Relaxed surfaces of RbW2Sc3Ta2O16 (P2/c)

Miller indices refer to the conventional cell with roughly a = 20.9 Å, b = 5.8 Å, c = 5.1 Å, beta = 91.7°. A slab's termination, or an adsorbate's site, needn't be the most stable one. Unless it was free, the lattice is the bulk crystal's, which may come from another functional.

A (100) slab (64 O, 4 Rb, 12 Sc, 8 Ta and 8 W atoms), relaxed in r2SCAN with the first 50 atoms held:
96
Lattice="5.0919 0 0 0 5.7479 0 0 0 57.4266" pbc="T T F"
Sc 0.992 1.013 18.332
Sc 3.538 4.735 18.332
O 2.723 0.673 19.462
O 0.177 5.075 19.462
O 0.025 2.26 19.682
O 2.571 3.488 19.682
Ta 3.487 1.853 20.727
Ta 0.941 3.895 20.727
O 1.852 2.262 21.767
O 4.397 3.486 21.767
O 4.246 0.667 21.99
O 1.7 5.081 21.99
Sc 0.884 1.025 23.116
Sc 3.43 4.723 23.116
O 2.636 0.734 24.259
O 0.09 5.014 24.259
O 4.965 2.191 24.436
O 2.419 3.556 24.436
W 3.4 1.831 25.554
W 0.854 3.917 25.554
O 1.88 2.398 26.484
O 4.426 3.35 26.484
O 3.947 0.686 26.718
O 1.401 5.062 26.718
Rb 0.71 1.324 28.713
Rb 3.256 4.424 28.713
O 2.566 0.686 30.708
O 0.02 5.062 30.708
O 4.633 2.398 30.943
O 2.087 3.35 30.943
W 3.113 1.831 31.873
W 0.567 3.917 31.873
O 1.547 2.191 32.991
O 4.093 3.556 32.991
O 3.876 0.734 33.167
O 1.33 5.014 33.167
Sc 0.536 1.025 34.311
Sc 3.082 4.723 34.311
O 2.266 0.667 35.436
O 4.812 5.081 35.436
O 4.661 2.262 35.66
O 2.115 3.486 35.66
Ta 3.025 1.853 36.7
Ta 0.48 3.895 36.7
O 1.396 2.26 37.744
O 3.942 3.488 37.744
O 3.789 0.673 37.964
O 1.243 5.075 37.964
Sc 0.429 1.013 39.095
Sc 2.975 4.735 39.095
Rb 3.801 4.565 8.259
O 3.087 0.718 9.919
O 0.611 5.048 9.961
O 0.104 2.399 10.156
O 2.684 3.379 10.219
W 3.687 1.828 11.087
W 1.135 3.897 11.137
O 2.107 2.186 12.218
O 4.667 3.54 12.244
O 4.438 0.722 12.385
O 1.89 5.009 12.422
Sc 1.097 1.027 13.541
Sc 3.647 4.725 13.553
O 2.829 0.67 14.669
O 0.282 5.083 14.676
O 0.132 2.262 14.897
O 2.678 3.487 14.897
Ta 3.588 1.853 15.936
Ta 1.042 3.895 15.937
O 1.959 2.26 16.981
O 4.504 3.488 16.981
O 4.351 0.673 17.201
O 1.806 5.075 17.201
O 2.16 0.673 40.226
O 4.707 5.075 40.226
O 4.554 2.26 40.446
O 2.008 3.488 40.446
Ta 2.925 1.853 41.49
Ta 0.378 3.895 41.491
O 1.289 2.261 42.53
O 3.834 3.486 42.53
O 3.685 0.665 42.751
O 1.137 5.077 42.757
Sc 0.32 1.023 43.874
Sc 2.869 4.721 43.886
O 2.076 0.739 45.005
O 4.62 5.026 45.042
O 4.392 2.208 45.183
O 1.859 3.561 45.209
W 2.831 1.851 46.29
W 0.279 3.92 46.34
O 1.283 2.369 47.208
O 3.862 3.349 47.271
O 3.355 0.7 47.465
O 0.88 5.03 47.508
Rb 0.166 1.183 49.168
